Relaxed structures: Pm-3m MgPd(110) on P63/mmc Mg(10-10)

12 cells of MgPd(110) on 10 of Mg(10-10), with [1-1-1] along [1-211]; the film is strained by +0.8% and −2.5% in the plane and +0.4% along its normal. The learned potential PET-MAD placed the film on the substrate, for up to three pairs of terminations. DFT then relaxed up to 6 Å on each side of the interface, with the rest of the substrate held and the rest of the film rigid, and the same atoms of each slab alone.

The interface (172 Mg and 72 Pd atoms), relaxed in r2SCAN+rVV10:
244
Lattice="-9.4253 5.2365 0 -3.1418 -15.7095 0 0 0 38.4" pbc="T T F"
Mg -9.429 -11.785 6.706
Mg -6.287 -11.785 6.706
Mg -3.146 -11.785 6.706
Mg -9.429 -6.548 6.706
Mg -6.288 -6.548 6.706
Mg -3.146 -6.548 6.706
Mg -9.429 -1.312 6.706
Mg -6.288 -1.312 6.706
Mg -3.146 -1.312 6.706
Mg -9.429 3.925 6.706
Mg -4.717 -14.403 7.47
Mg -11 -9.166 7.47
Mg -7.858 -9.166 7.47
Mg -4.717 -9.166 7.47
Mg -11 -3.93 7.47
Mg -7.858 -3.93 7.47
Mg -4.717 -3.93 7.47
Mg -1.575 -3.93 7.47
Mg -7.858 1.307 7.47
Mg -4.717 1.307 7.47
Mg -7.857 -11.783 9.397
Mg -4.716 -11.783 9.397
Mg -10.999 -6.546 9.397
Mg -7.857 -6.546 9.397
Mg -4.716 -6.546 9.397
Mg -1.574 -6.546 9.397
Mg -7.857 -1.31 9.397
Mg -4.716 -1.31 9.397
Mg -1.574 -1.31 9.397
Mg -7.857 3.927 9.397
Mg -3.144 -14.4 10.249
Mg -9.427 -9.163 10.249
Mg -6.285 -9.163 10.249
Mg -3.144 -9.163 10.249
Mg -9.427 -3.927 10.249
Mg -6.285 -3.927 10.249
Mg -3.144 -3.927 10.249
Mg -9.427 1.31 10.249
Mg -6.285 1.31 10.249
Mg -3.144 1.31 10.249
Mg -9.425 -11.782 12.103
Mg -6.284 -11.782 12.103
Mg -3.142 -11.782 12.103
Mg -9.425 -6.546 12.103
Mg -6.284 -6.546 12.103
Mg -3.142 -6.546 12.103
Mg -9.425 -1.309 12.103
Mg -6.284 -1.309 12.103
Mg -3.142 -1.309 12.103
Mg -9.425 3.927 12.103
Mg -4.713 -14.4 13.01
Mg -10.996 -9.164 13.01
Mg -7.854 -9.164 13.01
Mg -4.713 -9.164 13.01
Mg -10.996 -3.927 13.01
Mg -7.854 -3.927 13.01
Mg -4.713 -3.927 13.01
Mg -1.571 -3.927 13.01
Mg -7.854 1.309 13.01
Mg -4.713 1.309 13.01
Mg -4.759 -11.77 14.823
Mg -1.527 -1.326 14.839
Mg -7.876 -11.759 14.899
Mg -11.013 -6.561 14.867
Mg -7.867 -6.554 14.9
Mg -1.565 -6.564 14.879
Mg -4.717 -6.54 14.882
Mg -7.839 -1.314 14.897
Mg -4.69 -1.303 14.887
Mg -7.832 3.895 14.889
Mg -3.166 -14.437 15.641
Mg -6.28 -3.934 15.646
Mg -6.229 1.314 15.646
Mg -3.109 1.335 15.646
Mg -9.482 -9.18 15.652
Mg -6.287 -9.16 15.696
Mg -3.151 -9.162 15.656
Mg -9.429 -3.943 15.65
Mg -3.126 -3.943 15.656
Mg -9.425 1.28 15.685
Mg -3.275 -11.804 17.48
Mg -3.003 -1.341 17.54
Mg -6.405 -11.769 17.707
Mg -6.302 -6.662 17.704
Mg -3.143 -6.575 17.668
Mg -9.399 -1.278 17.696
Mg -9.284 3.861 17.68
Mg -9.441 -6.494 17.775
Mg -6.279 -1.45 17.772
Mg -9.421 -11.838 17.986
Mg -8.044 -9.23 18.201
Mg -4.735 -4.079 18.23
Mg -7.85 -3.986 18.23
Mg -4.587 1.032 18.229
Mg -7.69 1.286 18.18
Mg -4.702 -14.443 18.318
Mg -4.65 -9.244 18.332
Mg -11.133 -8.946 18.253
Mg -1.614 -3.933 18.34
Mg -10.961 -3.835 18.255
Pd -7.768 -11.1 20.179
Pd -7.001 -5.815 20.203
Pd -8.717 -2.221 20.197
Pd -7.949 3.081 20.18
Pd -9.776 -7.51 20.268
Pd -5.885 -0.526 20.263
Pd -3.102 0.605 20.443
Pd -3.191 -13.894 20.489
Mg -5.553 -12.538 20.534
Mg -2.712 -11.272 20.462
Mg -4.639 -7.186 20.513
Mg -1.639 -6.094 20.497
Mg -3.555 -2.027 20.491
Mg -0.75 -0.748 20.518
Mg -10.23 -10.127 20.632
Pd -2.405 -8.633 20.618
Mg -9.406 -4.781 20.612
Pd -3.882 -4.66 20.58
Mg -6.301 -3.253 20.616
Mg -5.492 2.097 20.643
Pd -5.084 -9.924 20.731
Mg -7.322 -8.472 20.726
Mg -8.354 0.426 20.706
Pd -1.183 -3.373 20.76
Mg -4.72 -14.504 22.705
Mg -11.213 -7.964 22.687
Mg -8.375 -6.627 22.697
Mg -5.512 -5.319 22.686
Pd -7.851 -4.022 22.732
Mg -10.188 -2.726 22.69
Mg -7.325 -1.417 22.694
Mg -4.479 -0.084 22.683
Pd -7.063 -13.183 22.779
Mg -9.426 -11.873 22.781
Pd -4.159 -11.9 22.787
Pd -11.793 -10.574 22.776
Mg -6.573 -10.597 22.777
Pd -8.879 -9.261 22.8
Mg -3.665 -9.269 22.838
Pd -3.14 -6.647 22.789
Pd -10.767 -5.356 22.81
Mg -2.625 -4.033 22.833
Pd -4.938 -2.693 22.814
Pd -2.114 -1.399 22.795
Pd -6.815 1.212 22.806
Mg -9.119 2.548 22.781
Pd -5.98 -7.927 22.873
Pd -9.715 -0.12 22.862
Pd -3.268 -13.852 24.973
Mg -5.62 -12.539 24.997
Pd -7.984 -11.227 25.014
Mg -2.748 -11.244 25.018
Mg -10.343 -9.913 24.995
Pd -5.108 -9.919 25.024
Mg -7.465 -8.602 25.012
Pd -2.198 -8.617 25.007
Pd -9.813 -7.297 24.978
Mg -4.558 -7.288 25.03
Pd -6.924 -5.987 24.979
Mg -1.715 -6.003 25.025
Mg -9.275 -4.686 24.981
Pd -4.078 -4.675 25.009
Mg -6.426 -3.369 24.982
Pd -1.169 -3.374 25.019
Pd -8.774 -2.067 24.977
Mg -3.528 -2.049 25.019
Pd -5.886 -0.757 24.978
Mg -0.655 -0.753 25
Mg -8.237 0.547 25.011
Pd -3.009 0.56 24.975
Mg -5.358 1.859 24.998
Pd -7.716 3.173 25.017
Mg -4.708 -14.501 27.234
Pd -7.065 -13.192 27.234
Mg -9.421 -11.883 27.234
Pd -4.185 -11.883 27.234
Pd -11.777 -10.573 27.234
Mg -6.541 -10.573 27.234
Pd -8.897 -9.264 27.234
Mg -3.661 -9.264 27.234
Mg -11.254 -7.955 27.234
Pd -6.017 -7.955 27.234
Mg -8.374 -6.646 27.234
Pd -3.138 -6.646 27.234
Pd -10.73 -5.337 27.234
Mg -5.494 -5.337 27.234
Pd -7.85 -4.028 27.234
Mg -2.614 -4.028 27.234
Mg -10.207 -2.719 27.234
Pd -4.97 -2.719 27.234
Mg -7.327 -1.41 27.234
Pd -2.09 -1.41 27.234
Pd -9.683 -0.1 27.234
Mg -4.447 -0.1 27.234
Pd -6.803 1.209 27.234
Mg -9.159 2.518 27.234
Mg -5.623 -12.539 29.423
Mg -2.743 -11.229 29.423
Mg -10.336 -9.92 29.423
Mg -7.456 -8.611 29.423
Mg -4.576 -7.302 29.423
Mg -1.696 -5.993 29.423
Mg -9.288 -4.684 29.423
Mg -6.408 -3.375 29.423
Mg -3.529 -2.066 29.423
Mg -0.649 -0.756 29.423
Mg -8.241 0.553 29.423
Mg -5.361 1.862 29.423
Pd -3.266 -13.847 29.458
Pd -7.979 -11.229 29.458
Pd -5.099 -9.92 29.458
Pd -2.219 -8.611 29.458
Pd -9.811 -7.302 29.458
Pd -6.931 -5.992 29.458
Pd -4.051 -4.683 29.458
Pd -1.171 -3.374 29.458
Pd -8.764 -2.065 29.458
Pd -5.884 -0.756 29.458
Pd -3.004 0.553 29.458
Pd -7.717 3.171 29.458
Pd -7.062 -13.19 31.52
Pd -4.182 -11.88 31.52
Pd -11.775 -10.571 31.52
Pd -8.895 -9.262 31.52
Pd -6.015 -7.953 31.52
Pd -3.135 -6.644 31.52
Pd -10.727 -5.335 31.52
Pd -7.847 -4.026 31.52
Pd -4.967 -2.717 31.52
Pd -2.087 -1.407 31.52
Pd -9.68 -0.098 31.52
Pd -6.8 1.211 31.52
Mg -4.705 -14.498 31.782
Mg -9.418 -11.88 31.782
Mg -6.538 -10.571 31.782
Mg -3.658 -9.262 31.782
Mg -11.251 -7.952 31.782
Mg -8.371 -6.643 31.782
Mg -5.491 -5.334 31.782
Mg -2.611 -4.025 31.782
Mg -10.203 -2.716 31.782
Mg -7.323 -1.407 31.782
Mg -4.443 -0.098 31.782
Mg -9.156 2.521 31.782

The strained slab of Pm-3m MgPd(110) alone (72 Mg and 72 Pd atoms), relaxed in r2SCAN+rVV10:
144
Lattice="-9.4253 5.2365 0 -3.1418 -15.7095 0 0 0 25.6" pbc="T T F"
Mg -5.625 -12.538 7.077
Mg -2.745 -11.229 7.077
Mg -10.337 -9.92 7.077
Mg -7.457 -8.611 7.077
Mg -4.577 -7.302 7.077
Mg -1.698 -5.993 7.077
Mg -9.29 -4.684 7.077
Mg -6.41 -3.374 7.077
Mg -3.53 -2.065 7.077
Mg -0.65 -0.756 7.077
Mg -8.243 0.553 7.077
Mg -5.363 1.862 7.077
Pd -3.268 -13.848 7.405
Pd -7.981 -11.229 7.405
Pd -5.101 -9.92 7.405
Pd -2.221 -8.611 7.405
Pd -9.814 -7.302 7.405
Pd -6.934 -5.993 7.405
Pd -4.054 -4.684 7.405
Pd -1.174 -3.374 7.405
Pd -8.767 -2.065 7.405
Pd -5.887 -0.756 7.405
Pd -3.007 0.553 7.405
Pd -7.719 3.171 7.405
Pd -7.065 -13.194 9.43
Pd -4.185 -11.885 9.43
Pd -11.778 -10.575 9.43
Pd -8.898 -9.266 9.43
Pd -6.018 -7.957 9.43
Pd -3.138 -6.648 9.43
Pd -10.73 -5.339 9.43
Pd -7.85 -4.03 9.43
Pd -4.971 -2.721 9.43
Pd -2.091 -1.412 9.43
Pd -9.683 -0.102 9.43
Pd -6.803 1.207 9.43
Mg -4.709 -14.503 9.498
Mg -9.421 -11.885 9.498
Mg -6.541 -10.575 9.498
Mg -3.661 -9.266 9.498
Mg -11.254 -7.957 9.498
Mg -8.374 -6.648 9.498
Mg -5.494 -5.339 9.498
Mg -2.614 -4.03 9.498
Mg -10.207 -2.721 9.498
Mg -7.327 -1.412 9.498
Mg -4.447 -0.102 9.498
Mg -9.159 2.516 9.498
Pd -3.27 -13.848 11.702
Mg -5.626 -12.539 11.665
Pd -7.982 -11.229 11.702
Mg -2.746 -11.229 11.665
Mg -10.338 -9.92 11.665
Pd -5.102 -9.92 11.702
Mg -7.459 -8.611 11.665
Pd -2.222 -8.611 11.702
Pd -9.815 -7.302 11.702
Mg -4.579 -7.302 11.665
Pd -6.935 -5.993 11.702
Mg -1.699 -5.993 11.665
Mg -9.291 -4.684 11.665
Pd -4.055 -4.684 11.702
Mg -6.411 -3.375 11.665
Pd -1.175 -3.375 11.702
Pd -8.768 -2.066 11.702
Mg -3.531 -2.066 11.665
Pd -5.888 -0.756 11.702
Mg -0.652 -0.756 11.665
Mg -8.244 0.553 11.665
Pd -3.008 0.553 11.702
Mg -5.364 1.862 11.665
Pd -7.72 3.171 11.702
Mg -4.711 -14.502 13.905
Pd -7.067 -13.193 13.905
Mg -9.423 -11.883 13.905
Pd -4.187 -11.883 13.905
Pd -11.78 -10.574 13.905
Mg -6.543 -10.574 13.905
Pd -8.9 -9.265 13.905
Mg -3.663 -9.265 13.905
Mg -11.256 -7.956 13.905
Pd -6.02 -7.956 13.905
Mg -8.376 -6.647 13.905
Pd -3.14 -6.647 13.905
Pd -10.732 -5.338 13.905
Mg -5.496 -5.338 13.905
Pd -7.852 -4.029 13.905
Mg -2.616 -4.029 13.905
Mg -10.209 -2.72 13.905
Pd -4.972 -2.72 13.905
Mg -7.329 -1.41 13.905
Pd -2.092 -1.41 13.905
Pd -9.685 -0.101 13.905
Mg -4.449 -0.101 13.905
Pd -6.805 1.208 13.905
Mg -9.161 2.517 13.905
Pd -3.268 -13.848 16.129
Mg -5.625 -12.539 16.094
Pd -7.981 -11.23 16.129
Mg -2.745 -11.23 16.094
Mg -10.338 -9.921 16.094
Pd -5.101 -9.921 16.129
Mg -7.458 -8.612 16.094
Pd -2.221 -8.612 16.129
Pd -9.813 -7.302 16.129
Mg -4.578 -7.303 16.094
Pd -6.934 -5.993 16.129
Mg -1.698 -5.994 16.094
Mg -9.291 -4.685 16.094
Pd -4.053 -4.684 16.129
Mg -6.411 -3.375 16.094
Pd -1.174 -3.375 16.129
Pd -8.766 -2.066 16.129
Mg -3.531 -2.066 16.094
Pd -5.886 -0.757 16.129
Mg -0.651 -0.757 16.094
Mg -8.243 0.552 16.094
Pd -3.006 0.552 16.129
Mg -5.363 1.861 16.094
Pd -7.719 3.171 16.129
Pd -7.064 -13.19 18.191
Pd -4.184 -11.881 18.191
Pd -11.777 -10.572 18.191
Pd -8.897 -9.263 18.191
Pd -6.017 -7.954 18.191
Pd -3.137 -6.645 18.191
Pd -10.73 -5.336 18.191
Pd -7.85 -4.026 18.191
Pd -4.97 -2.717 18.191
Pd -2.09 -1.408 18.191
Pd -9.682 -0.099 18.191
Pd -6.802 1.21 18.191
Mg -4.707 -14.499 18.453
Mg -9.42 -11.881 18.453
Mg -6.54 -10.572 18.453
Mg -3.66 -9.262 18.453
Mg -11.253 -7.953 18.453
Mg -8.373 -6.644 18.453
Mg -5.493 -5.335 18.453
Mg -2.613 -4.026 18.453
Mg -10.206 -2.717 18.453
Mg -7.326 -1.408 18.453
Mg -4.446 -0.099 18.453
Mg -9.158 2.52 18.453
